Relaxed structures from a DFT study of a Si dangling bond (backed by three O) near the interface of SiO2 on Si(001) (model 2)

They can include metastable forms and reference structures, such as a clean host or a free molecule. Learned potentials proposed many of the starting structures, and made any amorphous part.

A periodic cell (H11O168Si334, charge -1), relaxed in HSE06:
513
Lattice="12.1738 12.1738 0 -12.1738 12.1738 0 0.0833 -0.0539 29.9199" pbc="T T T"
H -0.075 8.159 0.074
H -0.069 20.335 0.075
Si -3.128 6.94 0.23
Si -3.125 19.111 0.221
Si -5.145 10.74 0.553
Si 7.029 10.74 0.551
Si 4.105 5.247 0.679
O -4.34 7.918 0.699
O 7.839 7.921 0.687
Si 4.105 17.425 0.687
Si -11.244 12.575 0.84
Si 0.932 12.573 0.838
O -3.573 5.565 0.953
O -3.573 17.741 0.953
Si -2.121 3.005 1.114
O 3.886 6.794 1.087
Si -1.031 7.746 1.113
Si -2.123 15.176 1.113
O 3.896 18.973 1.093
Si -1.029 19.917 1.109
Si 0.011 4.095 1.241
O -10.131 11.425 1.173
O 2.044 11.423 1.173
H -8.64 13.395 1.165
H 3.528 13.395 1.17
Si -7.252 13.924 1.239
Si 4.914 13.924 1.247
Si 0.01 16.266 1.24
Si -1.264 11.633 1.282
Si 10.91 11.633 1.286
O 2.986 9.095 1.908
O 2.987 21.271 1.91
Si -4.862 8.843 1.964
Si 7.313 8.839 1.957
Si -6.018 12.219 2.229
Si 6.154 12.217 2.228
Si 1.128 2.334 2.309
Si -3.44 4.587 2.257
Si 1.128 14.506 2.309
Si -3.44 16.76 2.255
Si 3.543 7.648 2.433
Si -7.432 15.927 2.378
Si 4.74 15.928 2.383
Si 3.545 19.825 2.437
Si -0.131 6.065 2.485
Si -1.182 9.646 2.486
Si -9.659 10.56 2.475
Si 2.514 10.558 2.474
Si -2.251 13.316 2.501
Si 9.923 13.317 2.501
Si -0.129 18.238 2.483
Si -1.182 21.817 2.485
Si -6.585 8.006 3.529
Si 5.589 8.002 3.523
Si -5.437 16.442 3.55
Si -3.144 9.188 3.638
Si 9.029 9.185 3.635
Si -7.815 11.494 3.626
Si 4.357 11.492 3.626
Si 6.736 16.443 3.552
Si 2.958 3.001 3.684
Si 1.791 6.673 3.715
Si -4.242 12.83 3.652
Si 7.931 12.83 3.651
Si 2.956 15.175 3.686
Si 1.792 18.847 3.714
Si -1.904 5.457 3.842
Si 0.635 10.215 3.843
Si -1.903 17.629 3.84
Si 0.635 22.39 3.842
Si -0.526 1.811 3.887
Si -0.526 13.984 3.888
Si -6.044 6.124 4.907
Si 6.13 6.123 4.905
Si -7.235 9.717 5.033
Si 4.94 9.713 5.029
Si -3.682 10.992 5.032
Si 8.492 10.991 5.029
Si -8.494 13.337 4.98
Si 3.679 13.335 4.981
Si -4.865 14.648 5.001
Si 7.308 14.648 5.001
Si 2.391 4.832 5.055
Si -2.539 7.351 5.058
Si 0.048 12.102 5.138
Si 2.39 17.007 5.056
Si -2.538 19.523 5.056
Si 0.048 24.276 5.136
Si -1.202 3.652 5.17
Si 1.222 8.424 5.18
Si -1.202 15.826 5.17
Si 1.222 20.598 5.18
Si 4.29 5.476 6.311
Si 4.29 17.65 6.312
Si -4.321 6.701 6.414
Si -0.675 7.884 6.441
Si -9.07 9.091 6.412
Si 3.104 9.091 6.41
Si -5.47 10.359 6.417
Si 6.705 10.358 6.414
Si -1.837 11.536 6.412
Si 10.336 11.535 6.41
Si -10.278 12.734 6.42
Si 1.895 12.734 6.421
Si -6.687 14.001 6.356
Si 5.486 14.001 6.356
Si -3.062 15.204 6.433
Si 9.111 15.204 6.433
Si -4.32 18.874 6.413
Si -0.675 20.057 6.44
Si 0.619 4.268 6.492
Si 0.618 16.442 6.493
Si 3.681 7.267 7.747
Si -6.078 12.186 7.745
Si 6.095 12.184 7.742
Si -7.291 15.831 7.718
Si 4.882 15.831 7.718
Si 3.68 19.441 7.748
Si 1.253 2.395 7.772
Si -3.673 4.87 7.768
Si -0.031 6.086 7.821
Si -4.896 8.528 7.774
Si 7.278 8.528 7.773
Si -1.236 9.725 7.786
Si -9.69 10.919 7.777
Si 2.483 10.917 7.776
Si -2.435 13.364 7.765
Si 9.74 13.364 7.764
Si 1.252 14.568 7.773
Si -3.673 17.044 7.769
Si -0.031 18.26 7.821
Si -1.236 21.899 7.785
Si -0.587 1.775 9.115
Si 3.07 3.035 9.115
Si 1.834 6.714 9.12
Si -6.711 7.915 9.134
Si 5.463 7.914 9.133
Si -3.066 9.118 9.127
Si 9.109 9.116 9.125
Si 0.622 10.331 9.114
Si -7.882 11.571 9.122
Si 4.292 11.57 9.12
Si -4.252 12.756 9.113
Si 7.922 12.755 9.11
Si -0.588 13.948 9.117
Si 3.069 15.209 9.115
Si -5.486 16.42 9.126
Si 6.687 16.421 9.125
Si 1.833 18.886 9.121
Si 0.622 22.504 9.114
Si -1.855 5.459 9.155
Si -1.854 17.631 9.156
Si -1.228 3.596 10.456
Si 2.444 4.873 10.451
Si -6.074 6.097 10.473
Si 6.1 6.097 10.473
Si -2.447 7.315 10.488
Si 1.227 8.534 10.503
Si -7.303 9.757 10.488
Si 4.87 9.756 10.486
Si -3.647 10.944 10.489
Si 8.528 10.944 10.486
Si 0.021 12.131 10.507
Si -8.504 13.377 10.491
Si 3.668 13.375 10.489
Si -4.885 14.561 10.464
Si 7.29 14.56 10.46
Si -1.229 15.769 10.459
Si 2.442 17.045 10.453
Si -2.447 19.488 10.487
Si 1.228 20.708 10.503
Si 0.023 24.305 10.506
Si 0.602 4.25 11.776
Si 4.275 5.48 11.809
Si -4.264 6.731 11.848
Si -0.629 7.941 11.848
Si -5.479 10.37 11.837
Si 6.696 10.368 11.833
Si -3.054 15.128 11.807
Si 9.12 15.131 11.803
Si 0.602 16.42 11.78
Si 4.274 17.654 11.809
Si -4.262 18.9 11.847
Si -0.627 20.111 11.846
Si -9.129 9.187 11.86
Si 3.043 9.189 11.86
Si -1.809 11.5 11.866
Si 10.366 11.5 11.863
Si -10.314 12.738 11.868
Si 1.859 12.738 11.868
Si -6.687 13.961 11.864
Si 5.487 13.961 11.859
Si 1.249 2.442 13.123
Si -3.671 4.82 13.076
Si -0.051 6.069 13.114
Si 3.688 7.337 13.127
Si 1.244 14.611 13.129
Si -3.672 16.992 13.079
Si -0.051 18.24 13.117
Si 3.692 19.51 13.129
Si -4.821 8.604 13.21
Si 7.353 8.601 13.205
Si -2.464 13.304 13.204
Si 9.714 13.307 13.197
Si -7.268 15.831 13.164
Si 4.905 15.828 13.161
Si -1.193 9.721 13.317
Si -9.738 10.945 13.34
Si 2.427 10.945 13.341
Si -6.136 12.125 13.262
Si 6.034 12.123 13.254
Si -1.19 21.895 13.313
Si -0.574 1.795 14.433
Si -1.901 5.422 14.444
Si 1.799 6.743 14.359
Si -0.576 13.959 14.439
Si -1.899 17.586 14.448
Si 1.802 18.911 14.357
Si 3.081 3.038 14.479
Si -6.656 7.968 14.498
Si 5.519 7.961 14.492
Si 3.082 15.209 14.477
Si -5.427 16.429 14.516
Si 6.745 16.435 14.51
Si -4.297 12.683 14.594
Si 7.875 12.686 14.582
Si -3.042 9.177 14.695
Si 9.137 9.164 14.687
Si -7.905 11.496 14.743
Si 4.266 11.501 14.738
Si 0.597 10.354 14.761
Si 0.605 22.519 14.753
Si 2.543 4.986 15.661
Si 2.545 17.154 15.662
Si -1.202 3.598 15.759
Si -5.814 6.204 15.784
Si -2.772 7.114 15.838
Si -4.766 14.608 15.841
Si 7.401 14.608 15.832
Si -1.209 15.759 15.763
Si -5.816 18.374 15.784
Si -2.77 19.28 15.84
Si -8.504 13.462 15.938
Si 3.658 13.458 15.943
Si -0.017 0.148 15.997
Si 1.155 8.349 15.953
Si -0.042 12.318 16.017
Si 1.163 20.517 15.951
Si -7.298 9.572 16.113
Si 4.861 9.567 16.096
Si 8.49 10.982 16.141
Si -3.685 10.986 16.162
O -4.299 6.645 16.396
O -4.304 18.831 16.398
Si 0.61 4.495 16.922
Si 0.612 16.648 16.917
Si 4.227 6.039 16.988
Si 4.231 18.208 16.986
Si -0.698 7.294 17.104
Si -0.687 19.453 17.097
Si 10.109 12.446 17.223
Si -6.607 14.16 17.179
Si 5.56 14.159 17.171
Si -2.823 14.765 17.185
Si 9.351 14.77 17.163
Si 3.209 8.217 17.262
Si -2.076 12.443 17.269
Si -10.377 13.105 17.321
Si 1.784 13.093 17.326
Si 3.217 20.391 17.259
Si 6.744 9.965 17.527
O -0.062 5.858 17.563
Si -5.429 9.989 17.555
O -0.051 18.02 17.55
O -6.862 15.533 18.011
O 5.327 15.519 18.03
H -10.011 11.984 18.221
H 2.166 11.97 18.216
O -6.192 13.028 18.234
O 6.001 13.025 18.236
Si 1.466 3.022 18.485
O -0.862 8.089 18.496
Si 1.466 15.185 18.492
O -0.84 20.234 18.502
O -3.048 3.355 18.625
O -3.026 15.551 18.62
Si 4.277 4.414 18.658
Si 4.281 16.583 18.656
O 3.003 8.497 18.87
O 2.988 20.657 18.866
O 2.899 3.623 18.991
Si 6.013 11.614 19.005
O 2.908 15.785 18.981
O 9.951 10.161 19.14
Si -6.089 11.648 19.067
O -2.253 10.184 19.168
Si 7.287 8.404 19.336
O -3.341 7.873 19.424
Si -4.893 8.421 19.355
Si 10.511 11.657 19.381
O -3.334 20.041 19.408
O -5.908 7.134 19.484
O 6.262 7.138 19.48
Si -1.932 8.669 19.538
Si -1.73 11.693 19.468
Si -1.915 20.812 19.531
O -7.599 11.39 19.644
O 4.534 11.372 19.622
O 0.498 2.966 19.782
O -0.12 11.701 19.84
O 0.512 15.134 19.79
O -0.099 23.879 19.843
O 4.882 4.947 20.055
O 4.889 17.116 20.054
O -5.002 11.696 20.219
O 7.068 11.703 20.236
Si -3.284 15.327 20.226
Si 8.914 15.375 20.227
Si 2.947 8.31 20.48
H 7.067 9.225 20.547
O -4.26 14.107 20.456
O 7.908 14.149 20.504
Si 2.943 20.486 20.477
Si 5.397 6.361 20.632
H -5.128 9.222 20.574
O 9.651 12.231 20.629
Si 5.392 18.539 20.625
O -2.513 12.285 20.712
O -9.828 12.19 20.793
O 2.322 12.189 20.784
O -1.841 2.878 20.919
O 1.455 7.881 20.927
O -1.835 15.107 20.919
O 1.451 20.066 20.938
O -3.912 4.487 20.971
O 4.087 7.263 20.977
O -1.18 8.649 20.956
Si -8.495 11.262 20.966
Si 3.641 11.263 20.961
Si 8.129 12.633 21.008
O -3.924 16.651 20.951
O 4.079 19.43 20.975
O -1.184 20.825 20.959
Si -0.26 2.766 21.182
O -8.934 9.727 21.168
O 3.241 9.723 21.183
Si -11.401 12.114 21.161
Si 0.738 12.116 21.155
Si -0.272 14.943 21.184
Si -4.09 12.638 21.33
O 0.199 1.328 21.747
Si 0.037 7.906 21.709
Si 0.034 20.078 21.718
O -0.453 6.373 21.818
O 0.199 13.509 21.755
O -0.456 18.55 21.823
O -5.856 5.982 21.909
O -5.844 18.162 21.905
O 4.532 11.699 22.229
O 0.11 3.855 22.295
O 0.644 10.999 22.295
O -7.642 11.669 22.261
O 0.139 16.03 22.294
Si -4.818 16.941 22.272
Si 7.348 16.956 22.29
O 0.635 23.172 22.292
H 7.948 12.496 22.454
O -5.601 15.599 22.741
O 6.593 15.587 22.741
Si -0.171 5.286 22.959
Si -0.168 17.452 22.957
O 0.143 8.636 23.159
O 0.126 20.817 23.165
O -3.926 5.213 23.573
Si 0.053 10.209 23.55
O -3.918 17.382 23.558
Si 0.055 22.388 23.557
O 1.141 5.771 23.741
O -7.206 13.735 23.747
O 4.987 13.732 23.731
O 1.14 17.955 23.742
O -1.457 10.72 23.805
O 10.716 10.742 23.808
Si -7.555 12.17 23.78
Si 4.604 12.171 23.763
O -1.368 5.298 24.027
O -1.361 17.465 24.028
Si -6.058 14.805 24.07
Si 6.113 14.815 24.08
O 3.164 11.922 24.449
O -9.009 11.919 24.458
Si -2.759 4.794 24.62
O 5.724 11.383 24.605
Si -2.758 16.952 24.605
O -6.462 11.391 24.662
O -2.623 15.345 24.742
O -2.629 3.184 24.759
O -3.961 10.585 24.821
O 8.211 10.627 24.791
O 7.33 14.044 24.836
O 0.981 10.49 24.856
O -4.864 14.066 24.884
O 0.976 22.673 24.861
O 3.221 5.233 25.043
O 5.598 6.351 24.958
O -5.875 8.869 24.979
O 6.327 8.869 24.972
Si -2.453 11.088 25.02
Si 9.728 11.095 25.035
O -6.723 15.908 25.048
O 3.22 17.393 25.04
O 5.595 18.519 24.97
O 5.462 15.91 25.061
Si 1.64 5.401 25.213
O -2.527 12.698 25.235
O 9.652 12.712 25.228
Si 1.637 17.577 25.211
Si -5.449 10.378 25.368
Si 6.727 10.383 25.354
Si -3.345 14.081 25.436
Si 4.738 5.087 25.488
Si -9.786 10.983 25.501
Si 2.385 10.981 25.496
Si 8.829 14.09 25.453
Si 4.731 17.261 25.501
O 0.971 3.976 25.644
O 0.965 16.157 25.648
Si -6.152 7.593 25.901
Si 6.037 7.589 25.892
O -8.884 9.705 25.913
O 3.307 9.716 25.901
O -3 5.471 26.076
O -2.999 17.632 26.065
O 1.254 6.616 26.215
O -1.848 10.2 26.235
O 10.309 10.194 26.243
O 1.266 18.796 26.216
O -9.283 14.602 26.599
O 2.9 14.617 26.569
O -4.818 19.403 26.749
Si 1.368 2.908 26.8
O -4.829 7.234 26.756
Si 1.372 15.082 26.794
O 0.435 1.56 26.858
O -7.351 7.889 26.942
O 4.84 7.9 26.931
O -10.048 11.753 26.895
O 2.131 11.756 26.887
O 0.442 13.734 26.859
O -5.516 10.522 27.004
O 6.655 10.548 26.983
O -3.373 14.387 27.028
O 8.766 14.383 27.038
O 4.741 5.141 27.107
O 4.732 17.307 27.117
H -8.552 14.831 27.179
H 3.615 14.808 27.181
Si -3.917 6.019 27.29
Si -8.461 8.989 27.306
Si 3.723 8.992 27.293
Si -3.909 18.182 27.28
O -0.161 8.508 27.52
O -0.166 20.679 27.516
Si 1.079 7.433 27.601
Si -1.05 9.882 27.582
Si 1.077 19.604 27.605
Si -1.052 22.052 27.589
Si -11.281 12.403 27.694
Si 0.897 12.402 27.694
O -4.873 16.968 27.777
O 7.297 16.971 27.777
O 2.418 8.29 27.935
O -0.166 11.206 27.89
O -0.176 23.383 27.882
O 2.409 20.464 27.955
O -6.762 15.078 28.099
O 5.42 15.076 28.103
O 1.139 3.696 28.176
O 1.166 15.861 28.179
Si -6.409 16.667 28.153
Si 5.763 16.666 28.161
O -7.761 10.03 28.344
O 4.42 10.033 28.334
O -6.692 12.447 28.298
O 5.483 12.453 28.296
Si -6.352 10.851 28.373
Si 5.825 10.857 28.366
O -3.049 6.581 28.543
O -2.883 12.328 28.535
O 9.288 12.328 28.534
Si -3.298 13.891 28.541
O -3.042 18.747 28.536
Si 8.867 13.889 28.555
O 0.898 18.449 28.746
O 0.91 6.284 28.75
O -2.173 9.788 28.774
O -2.175 21.962 28.777
Si -6.32 13.833 29.05
Si 5.85 13.833 29.061
O -10.908 12.903 29.192
O 1.276 12.902 29.191
Si 1.297 4.797 29.322
O -4.728 13.979 29.284
O 7.443 13.973 29.306
Si 1.298 16.967 29.322
O -2.323 2.651 29.427
O -2.32 14.822 29.429
Si -2.78 11.088 29.603
Si 9.393 11.089 29.608
O -6.703 17.289 29.607
O 5.472 17.287 29.614
O 2.858 4.738 29.796
O 2.857 16.922 29.806
